Relaxed surfaces of Sc5Hg2B8 (R-3m)

Miller indices refer to the conventional cell with roughly a = 3.2 Å, c = 64.0 Å. A slab's termination, or an adsorbate's site, needn't be the most stable one. Unless it was free, the lattice is the bulk crystal's, which may come from another functional.

A (0001) slab with O added as an adsorbate (B32Hg8OSc20), relaxed in r2SCAN with the first 32 atoms held:
61
Lattice="6.3357 0 0 -3.1678 5.4869 0 0 0 33.6805" pbc="T T F"
Hg 0 0 6.146
Hg 3.168 0 6.146
Hg -1.584 2.743 6.146
Hg 1.584 2.743 6.146
Sc 0 1.829 8.613
Sc 3.168 1.829 8.613
Sc -1.584 4.572 8.613
Sc 1.584 4.572 8.613
B 0 0 10.292
B 3.168 0 10.292
B 1.584 0.914 10.295
B 4.752 0.914 10.295
B -1.584 2.743 10.292
B 1.584 2.743 10.292
B 0 3.658 10.295
B 3.168 3.658 10.295
Sc 0 1.829 12.072
Sc 3.168 1.829 12.072
Sc -1.584 4.572 12.072
Sc 1.584 4.572 12.072
B 0 0 13.83
B 3.168 0 13.83
B 1.584 0.914 13.83
B 4.752 0.914 13.83
B -1.584 2.743 13.83
B 1.584 2.743 13.83
B 0 3.658 13.83
B 3.168 3.658 13.83
Sc 0 1.829 15.59
Sc 3.168 1.829 15.59
Sc -1.584 4.572 15.59
Sc 1.584 4.572 15.59
B 0 0 17.347
B 3.168 0 17.344
B 1.584 0.914 17.347
B 4.752 0.914 17.347
B -1.584 2.743 17.347
B 1.584 2.743 17.347
B 0 3.658 17.347
B 3.168 3.658 17.344
Sc 0 1.829 19.105
Sc 3.167 1.83 19.108
Sc -1.585 4.572 19.107
Sc 1.584 4.572 19.108
B -0.001 0.006 20.89
B 3.167 0 20.876
B 1.577 0.918 20.881
B 4.757 0.918 20.881
B -1.579 2.74 20.89
B 1.578 2.74 20.891
B 0 3.651 20.881
B 3.167 3.658 20.878
Sc 3.167 1.821 22.537
Sc -1.578 4.576 22.537
Sc 1.577 4.575 22.537
Sc -0.001 1.828 22.64
Hg 3.167 3.657 24.947
Hg 1.592 0.909 24.967
Hg 4.742 0.909 24.97
Hg -0.001 3.668 24.967
O -0.002 5.486 26.287

A (0001) slab with O added as an adsorbate (B32Hg8OSc20), relaxed in r2SCAN with the first 32 atoms held:
61
Lattice="6.3357 0 0 -3.1678 5.4869 0 0 0 33.6805" pbc="T T F"
Hg 0 0 6.146
Hg 3.168 0 6.146
Hg -1.584 2.743 6.146
Hg 1.584 2.743 6.146
Sc 0 1.829 8.613
Sc 3.168 1.829 8.613
Sc -1.584 4.572 8.613
Sc 1.584 4.572 8.613
B 0 0 10.292
B 3.168 0 10.292
B 1.584 0.914 10.295
B 4.752 0.914 10.295
B -1.584 2.743 10.292
B 1.584 2.743 10.292
B 0 3.658 10.295
B 3.168 3.658 10.295
Sc 0 1.829 12.072
Sc 3.168 1.829 12.072
Sc -1.584 4.572 12.072
Sc 1.584 4.572 12.072
B 0 0 13.83
B 3.168 0 13.83
B 1.584 0.914 13.83
B 4.752 0.914 13.83
B -1.584 2.743 13.83
B 1.584 2.743 13.83
B 0 3.658 13.83
B 3.168 3.658 13.83
Sc 0 1.829 15.59
Sc 3.168 1.829 15.59
Sc -1.584 4.572 15.59
Sc 1.584 4.572 15.59
B 0 0 17.346
B 3.168 0 17.346
B 1.584 0.914 17.345
B 4.752 0.914 17.345
B -1.584 2.743 17.346
B 1.584 2.743 17.346
B 0 3.658 17.345
B 3.168 3.658 17.349
Sc 0 1.829 19.104
Sc 3.168 1.828 19.108
Sc -1.583 4.573 19.108
Sc 1.583 4.573 19.108
B 3.168 0 20.89
B 1.585 0.914 20.87
B 4.75 0.914 20.87
B 1.589 2.746 20.885
B 4.747 2.746 20.885
B 0 3.659 20.87
B 3.168 3.658 20.9
B 3.168 5.481 20.885
Sc 0 1.829 22.515
Sc 3.168 1.799 22.575
Sc -1.558 4.587 22.575
Sc 1.558 4.587 22.575
Hg 1.552 0.933 24.946
Hg 4.784 0.933 24.946
Hg 0 3.621 24.946
Hg 3.168 3.658 25.046
O 0 1.829 26.318
